Relaxed structures from a DFT study of one O atom on free-standing monolayer h-BN with a single B vacancy

They can include metastable forms, forms that only their symmetry keeps from distorting, and reference structures, such as a clean host or a free molecule. Many lattices were held, and may come from another functional. Learned potentials proposed many of the starting structures, and made any amorphous part.

A sheet (35 B, 36 N and 1 O atoms, net moment 1 μB), relaxed in r2SCAN+rVV10:
72
Lattice="14.9898 0 0 -7.4949 12.9816 0 0 0 14" pbc="T T F"
N -6.075 12.161 6.298
N -4.966 10.072 6.746
B -6.212 10.808 6.686
N -3.711 12.245 6.748
B -4.972 12.957 6.687
B -3.72 10.802 6.76
N -3.737 7.925 6.931
N 8.744 7.945 6.949
B -4.984 8.644 6.877
B -2.485 8.643 6.912
N -2.477 10.084 6.851
B -1.234 10.811 6.913
N -1.238 12.255 6.934
B -2.484 12.975 6.88
B 7.494 0.002 7.018
N 2.475 1.398 6.956
N 4.986 1.435 6.953
B 3.726 2.14 6.988
B 6.229 2.165 7.021
N 1.223 3.561 7.048
N 3.729 3.587 7.039
B 2.478 4.301 7.034
B 4.979 4.324 7.048
N 0 5.755 7.038
N 2.493 5.754 7.03
N 4.989 5.773 7.05
N 9.982 5.78 7.05
B -1.247 6.481 7.018
B 1.249 6.481 7.021
B 3.743 6.493 7.036
B 6.239 6.507 7.048
B 8.734 6.504 7.019
B 11.24 6.49 7.015
N -1.238 7.923 6.965
N 1.259 7.927 7.005
N 3.758 7.945 7.03
N 6.252 7.957 7.037
B 0.011 8.648 6.975
B 2.506 8.658 7.022
B 5.009 8.684 7.033
B 7.504 8.684 6.986
N 0.014 10.091 6.966
N 2.511 10.103 7.039
N 5.022 10.141 7.047
N 7.521 10.138 6.954
B 1.258 10.82 7.02
B 9.979 0.012 7.131
N 7.48 1.446 7.052
B 1.224 2.098 7.069
B 8.721 2.174 7.122
N -1.27 3.607 7.136
N 6.229 3.609 7.057
N 8.724 3.617 7.117
B -0.011 4.31 7.074
B 7.476 4.337 7.078
B 9.972 4.341 7.121
B 12.473 4.333 7.13
N -2.502 5.769 7.054
N 7.484 5.782 7.056
B 3.757 10.835 7.075
B 6.29 10.872 7.068
N 1.247 12.264 7.055
N 3.736 12.277 7.136
N -0.074 1.453 7.228
N 9.967 1.454 7.188
N 11.218 3.622 7.187
N 6.199 12.318 7.227
B 12.451 0.041 7.263
B 11.204 2.185 7.259
B 13.684 2.178 7.263
N 12.445 1.469 7.37
O 14.848 0.081 7.702

A sheet (35 B, 36 N and 1 O atoms, net moment 1 μB), relaxed in r2SCAN+rVV10:
72
Lattice="14.9898 0 0 -7.4949 12.9816 0 0 0 14" pbc="T T F"
O 0.311 0.181 6.437
N 5.996 12.117 6.729
B 6.191 10.777 7.037
B 4.932 12.956 7.036
N 12.496 1.42 7.093
N 0.09 1.469 7.082
B 13.759 2.104 7.141
N 7.476 10.114 7.095
B 8.701 10.866 7.142
N -6.178 12.327 7.082
B 2.557 0.045 7.227
N 2.556 1.477 7.197
B 1.316 2.193 7.226
N 9.999 1.439 7.349
B 11.254 2.151 7.253
N -1.225 3.56 7.308
N 11.256 3.595 7.311
B -2.48 4.303 7.337
N 8.741 7.952 7.312
B -5.009 8.684 7.338
B 7.489 8.672 7.253
N -5.025 10.142 7.31
N 4.956 10.065 7.297
N 3.698 12.242 7.297
B 3.789 2.189 7.373
B 8.758 2.167 7.42
N 1.271 3.611 7.416
N 8.759 3.611 7.403
B 0.008 4.31 7.404
B 7.513 4.338 7.43
B 10.008 4.328 7.362
N -2.494 5.755 7.397
N 7.506 5.781 7.403
N 10 5.774 7.367
B -3.744 6.494 7.385
B 6.255 6.503 7.421
B 8.751 6.505 7.362
N -3.759 7.946 7.398
N 6.245 7.941 7.35
B 4.98 8.64 7.393
B -3.759 10.835 7.406
B 3.717 10.801 7.365
N -3.733 12.278 7.418
B 2.477 12.976 7.393
B 5.011 0.014 7.478
B 7.494 0.004 7.519
N 7.509 1.448 7.49
N 5.022 1.456 7.457
B 6.269 2.176 7.481
N 3.771 3.623 7.457
N 6.265 3.618 7.469
B 2.517 4.335 7.476
B 5.018 4.343 7.481
N -0.003 5.753 7.482
N 2.501 5.769 7.534
N 5.008 5.781 7.49
B -1.252 6.482 7.462
B 1.244 6.481 7.533
B 3.749 6.489 7.519
N -1.262 7.927 7.504
N 3.736 7.924 7.508
B -0.013 8.648 7.548
B 2.484 8.644 7.533
B -2.509 8.658 7.462
N -2.515 10.104 7.484
N 2.474 10.084 7.505
B -1.262 10.82 7.534
B 1.232 10.812 7.533
N -1.249 12.264 7.536
N 1.234 12.256 7.508
N 1.235 7.922 7.561
N -0.018 10.091 7.563
